Relaxed crystal structures

GeTaSe4 (P-6m2), relaxed in r2SCAN+rVV10:
{"group": "P-6m2", "cell": {"a": 3.487, "c": 12.886}, "sites": [["Ge", "1a", 0, 0, 0], ["Ta", "1b", 0, 0, 0.5], ["Se", "2h", "1/3", "2/3", 0.1278], ["Se", "2i", "2/3", "1/3", 0.3715]]}

GeTaSe4 (C2/m), relaxed in r2SCAN+rVV10:
{"group": "C2/m", "cell": {"a": 12.7, "b": 7.302, "c": 6.538, "beta": 93.33}, "sites": [["Ta", "4g", 0, 0.2501, 0], ["Ge", "4i", 0.2145, 0, 0.1592], ["Se", "8j", 0.1364, 0.2625, 0.2992], ["Se", "4i", 0.1164, 0, 0.8274], ["Se", "4i", 0.4126, 0, 0.2183]]}

GeTaSe4 (Cmc21), relaxed in r2SCAN+rVV10:
{"group": "Cmc2_1", "cell": {"a": 3.555, "b": 15.012, "c": 10.294}, "sites": [["Ta", "4a", 0, 0.3542, 0.222], ["Ge", "4a", 0, 0.2284, 0.0275], ["Se", "4a", 0, 0.9785, 0.2709], ["Se", "4a", 0, 0.8897, 0.0401], ["Se", "4a", 0, 0.7295, 0.2965], ["Se", "4a", 0, 0.3812, 0.492]]}

GeTaSe4 (P21), relaxed in r2SCAN+rVV10:
{"group": "P2_1", "cell": {"a": 7.124, "b": 10.31, "c": 7.731, "beta": 102.92}, "sites": [["Ta", "2a", 0.9134, 0.222, 0.2137], ["Ta", "2a", 0.4406, 0.2236, 0.2099], ["Ge", "2a", 0.8629, 0.0278, 0.9605], ["Ge", "2a", 0.3697, 0.0278, 0.9601], ["Se", "2a", 0.9374, 0.4898, 0.2606], ["Se", "2a", 0.4368, 0.4963, 0.2578], ["Se", "2a", 0.116, 0.2934, 0.9717], ["Se", "2a", 0.6186, 0.296, 0.9567], ["Se", "2a", 0.2372, 0.2603, 0.4603], ["Se", "2a", 0.2049, 0.0578, 0.3193], ["Se", "2a", 0.7338, 0.2789, 0.4593], ["Se", "2a", 0.6862, 0.0263, 0.2524]]}

GeTaSe4 (Pm), relaxed in r2SCAN+rVV10:
{"group": "Pm", "cell": {"a": 11.445, "b": 3.589, "c": 42.811, "beta": 91.26}, "sites": [["Se", "1a", 0.167, 0, 0], ["Se", "1a", 0.4952, 0, -0.0002], ["Se", "1a", 0.831, 0, -0.001], ["Ge", "1a", 0.0005, 0, 0.0337], ["Ge", "1a", 0.3342, 0, 0.0353], ["Ge", "1a", 0.667, 0, 0.0336], ["Se", "1b", 0.0029, 0.5, 0.0697], ["Se", "1b", 0.3372, 0.5, 0.0713], ["Se", "1b", 0.6704, 0.5, 0.0696], ["Se", "1a", 0.1752, 0, 0.1324], ["Se", "1a", 0.5088, 0, 0.1325], ["Se", "1a", 0.8419, 0, 0.1323], ["Ge", "1b", 0.1782, 0.5, 0.1684], ["Ge", "1b", 0.5117, 0.5, 0.1684], ["Ge", "1b", 0.8449, 0.5, 0.1683], ["Se", "1b", 0.0143, 0.5, 0.2029], ["Se", "1b", 0.3477, 0.5, 0.203], ["Se", "1b", 0.6813, 0.5, 0.2029], ["Se", "1a", 0.1858, 0, 0.262], ["Se", "1a", 0.5193, 0, 0.262], ["Se", "1a", 0.8528, 0, 0.2621], ["Ge", "1a", 0.0221, 0, 0.2967], ["Ge", "1a", 0.3554, 0, 0.2966], ["Ge", "1a", 0.6889, 0, 0.2966], ["Se", "1b", 0.0251, 0.5, 0.3326], ["Se", "1b", 0.3583, 0.5, 0.3325], ["Se", "1b", 0.6919, 0.5, 0.3325], ["Se", "1a", 0.1963, 0, 0.3953], ["Se", "1a", 0.5304, 0, 0.3937], ["Se", "1a", 0.8639, 0, 0.3954], ["Ge", "1b", 0.1998, 0.5, 0.4313], ["Ge", "1b", 0.5334, 0.5, 0.4297], ["Ge", "1b", 0.8664, 0.5, 0.4314], ["Se", "1b", 0.036, 0.5, 0.466], ["Se", "1b", 0.3719, 0.5, 0.465], ["Se", "1b", 0.7002, 0.5, 0.4652], ["Se", "1a", 0.0558, 0, 0.5431], ["Se", "1a", 0.5548, 0, 0.5413], ["Se", "1b", 0.3029, 0.5, 0.5432], ["Se", "1b", 0.8082, 0.5, 0.5423], ["Ta", "1a", 0.2272, 0, 0.5824], ["Ta", "1a", 0.727, 0, 0.5807], ["Ta", "1b", 0.4788, 0.5, 0.5809], ["Ta", "1b", 0.9793, 0.5, 0.5821], ["Se", "1a", 0.0615, 0, 0.6214], ["Se", "1a", 0.5619, 0, 0.6198], ["Se", "1b", 0.3139, 0.5, 0.6206], ["Se", "1b", 0.8101, 0.5, 0.6198], ["Se", "1a", 0.3879, 0, 0.6935], ["Se", "1a", 0.8873, 0, 0.6933], ["Se", "1b", 0.1377, 0.5, 0.6937], ["Se", "1b", 0.6372, 0.5, 0.6938], ["Ta", "1a", 0.2222, 0, 0.7326], ["Ta", "1a", 0.722, 0, 0.7326], ["Ta", "1b", 0.4705, 0.5, 0.7327], ["Ta", "1b", 0.9706, 0.5, 0.7324], ["Se", "1a", 0.3939, 0, 0.7718], ["Se", "1a", 0.8943, 0, 0.7716], ["Se", "1b", 0.1437, 0.5, 0.7713], ["Se", "1b", 0.6439, 0.5, 0.7714], ["Se", "1a", 0.082, 0, 0.8444], ["Se", "1a", 0.5784, 0, 0.8451], ["Se", "1b", 0.33, 0.5, 0.8452], ["Se", "1b", 0.8296, 0.5, 0.8436], ["Ta", "1a", 0.2534, 0, 0.8841], ["Ta", "1a", 0.7538, 0, 0.8828], ["Ta", "1b", 0.5017, 0.5, 0.8843], ["Ta", "1b", 1.0016, 0.5, 0.8826], ["Se", "1a", 0.0837, 0, 0.9218], ["Se", "1a", 0.5891, 0, 0.9226], ["Se", "1b", 0.336, 0.5, 0.9237], ["Se", "1b", 0.8365, 0.5, 0.9219]]}

GeTaSe4 (Pnnm), relaxed in r2SCAN+rVV10:
{"group": "Pnnm", "cell": {"a": 5.964, "b": 29.602, "c": 3.552}, "sites": [["Ge", "4g", 0.1225, 0.0464, 0], ["Ta", "4g", 0.0429, 0.7507, 0], ["Se", "4g", 0.2621, 0.5932, 0], ["Se", "4g", 0.2639, 0.9716, 0], ["Se", "4g", 0.2899, 0.3063, 0], ["Se", "4g", 0.294, 0.1948, 0]]}
